Relaxed surfaces of STeMg2 (I-42d)

Miller indices refer to the conventional cell with roughly a = 6.0 Å, c = 11.9 Å. A slab's termination, or an adsorbate's site, needn't be the most stable one. Unless it was free, the lattice is the bulk crystal's, which may come from another functional.

A (110) slab (12 Mg, 6 S and 6 Te atoms), relaxed in r2SCAN:
24
Lattice="7.3796 0 0 -2.3799 6.9853 0 0 0 25.4305" pbc="T T F"
Te -2.328 6.912 7.072
S 2.475 3.517 7.353
Mg 0.355 2.541 7.675
Mg 2.681 5.824 7.889
Mg 3.578 2.505 9.248
S 3.641 0.039 9.476
Mg -1.147 6.341 9.533
Te 6.104 3.559 9.596
Mg 2.559 6.33 11.49
S 7.322 0.047 11.569
Te 2.441 3.541 11.616
Mg -0.128 2.504 11.911
Mg -1.318 5.997 13.52
Te 3.631 0.048 13.815
Mg 3.749 2.837 13.941
S 6.132 3.54 13.862
Te 7.294 0.067 15.835
Mg 0.043 2.848 15.898
S 2.451 3.531 15.955
Mg 2.388 5.998 16.182
Mg 3.871 2.331 17.542
Mg -0.835 6.033 17.756
S 3.665 0.025 18.078
Te -1.138 3.42 18.359

A (102) slab (20 Mg, 10 S and 10 Te atoms), relaxed in r2SCAN:
40
Lattice="6.0742 0 0 0 17.077 0 0 0 23.2283" pbc="T T F"
Te 3.016 14.869 6.948
Te 3.113 2.121 6.979
S 3.06 6.504 7.504
S 2.991 10.729 7.473
Mg 1.909 4.45 7.643
Mg 1.602 17.067 7.69
Mg 2.036 8.6 7.855
Mg 1.735 12.686 7.916
Mg 4.639 14.94 9.225
Mg 4.429 1.929 9.433
Mg 4.441 10.884 9.391
S 5.973 17.046 9.419
Te 5.986 4.236 9.488
Te 5.964 8.579 9.541
S 5.948 12.84 9.474
Mg 4.253 6.412 9.602
Mg 1.411 0.158 11.386
S 2.97 2.102 11.477
Te 2.942 14.9 11.462
Mg 1.703 4.243 11.614
Mg 1.113 12.782 11.614
S 2.97 6.384 11.751
Mg 1.411 8.328 11.842
Te 2.942 10.664 11.767
Mg 4.253 2.074 13.626
Te 5.986 4.251 13.741
Te 5.964 16.984 13.687
Mg 4.429 6.558 13.795
S 5.973 8.517 13.81
S 5.948 12.724 13.754
Mg 4.441 14.679 13.837
Mg 4.639 10.624 14.003
Mg 1.735 12.877 15.312
Mg 2.036 16.963 15.373
Mg 1.602 8.496 15.539
Mg 1.909 4.036 15.585
S 3.06 1.983 15.725
S 2.991 14.835 15.755
Te 3.113 6.366 16.25
Te 3.016 10.695 16.28

A (103) slab (32 Mg, 16 S and 16 Te atoms), relaxed in r2SCAN with the first 22 atoms held:
64
Lattice="11.3247 0 0 3.258 11.7033 0 0 0 27.6842" pbc="T T F"
S 8.764 0.713 11.754
S 10.393 6.565 11.754
Mg 11.117 1.36 12.172
Mg 12.746 7.212 12.172
S 3.102 5.442 12.589
S 4.731 11.293 12.589
Mg 3.685 0.551 13.152
Mg 5.314 6.402 13.152
Te 7.135 4.319 13.424
Te 8.764 10.171 13.424
Mg 9.63 5.474 13.842
Mg 11.259 11.326 13.842
Te 11.168 3.196 14.26
Te 12.797 9.048 14.26
Mg 2.48 4.039 14.532
Mg 4.109 9.89 14.532
S 3.877 2.073 15.095
S 5.506 7.925 15.095
Mg 6.23 2.721 15.513
Mg 7.859 8.573 15.513
S 7.91 0.95 15.93
S 9.539 6.802 15.93
Te 9.507 0.582 7.24
Te 10.829 5.821 7.2
Mg 9.721 3.244 7.731
Mg 1.967 6.518 8.217
Mg 0.649 0.773 8.313
S 3.855 5.08 8.445
S 5.582 10.864 8.513
Mg 6.04 5.595 9.182
S 9.636 9.949 9.243
S 7.952 4.089 9.291
Mg 7.767 11.374 9.259
Mg 11.767 11.011 9.625
Mg 10.051 5.3 9.78
Te 13.501 8.74 9.92
Te 11.868 2.979 10.031
Mg 3.118 4.053 10.498
Mg 4.728 9.811 10.511
Te 4.74 1.859 10.906
Te 6.44 7.666 10.915
Mg 7.398 2.659 11.215
Mg 9.107 8.612 11.152
Mg 10.082 1.895 16.454
Mg 11.705 7.903 16.548
Te 2.195 5.73 16.762
Te 3.857 11.53 16.78
Mg 3.143 0.801 17.176
Mg 4.743 6.749 17.182
Te 6.381 4.492 17.655
Te 8.036 10.272 17.768
Mg 9.123 5.543 17.89
Mg 10.695 11.313 18.072
S 10.295 3.425 18.361
Mg 1.366 3.74 18.426
S 11.99 9.311 18.462
Mg 3.015 9.55 18.497
S 2.911 2.14 19.189
S 4.675 8.011 19.221
Mg 5.184 2.659 19.388
Mg 7.024 8.265 19.458
Mg 8.381 3.621 19.957
Te 7.201 1.226 20.455
Te 8.772 6.393 20.475

A (101) slab (24 Mg, 12 S and 12 Te atoms), relaxed in r2SCAN with the first 22 atoms held:
48
Lattice="7.3796 0 0 -2.3799 11.0718 0 0 0 30.5788" pbc="T T F"
Mg 0.078 4.963 11.667
Mg 2.578 10.499 11.667
Te 4.88 4.461 12.58
Te 0 9.997 12.58
Mg 1.268 1.383 13.257
Mg 3.768 6.919 13.257
Te 6.07 0.592 13.935
Te 1.19 6.127 13.935
Mg 4.741 2.858 14.847
Mg -0.138 8.393 14.847
S 2.38 2.258 15.289
S 4.88 7.794 15.289
Mg 1.051 4.235 15.967
Mg 3.551 9.77 15.967
S 6.07 3.924 16.644
S 1.19 9.46 16.644
Mg 2.458 0.556 17.087
Mg 4.958 6.092 17.087
Te 7.26 0.054 17.999
Te 2.38 5.59 17.999
Mg 6.148 2.511 18.677
Mg 1.268 8.047 18.677
Te 3.066 8.523 7.131
Te 3.278 4.691 8.291
Mg 5.022 6.758 8.309
Te -0.924 10.496 8.305
Mg 1.819 10.624 8.268
Mg 2.047 7.06 9.226
Mg 0.176 1.34 9.704
S -0.338 6.675 9.81
S 5.129 1.12 9.891
Mg 3.649 3.128 10.465
Mg -1.389 8.809 10.537
S 3.605 8.275 11.145
S 1.272 2.813 11.258
Te -1.302 7.207 19.425
Te 3.659 1.451 19.454
Mg 2.545 3.927 20.171
Mg 4.496 9.378 20.299
S 0.133 3.297 20.547
Mg 1.168 1.104 20.695
S 2.244 8.658 20.826
Mg 6.18 5.186 21.577
Mg -0.007 8.7 21.917
S 3.845 4.754 21.986
S -1.676 10.376 22.097
Mg 2.466 6.626 22.242
Te 0.122 6.557 23.588
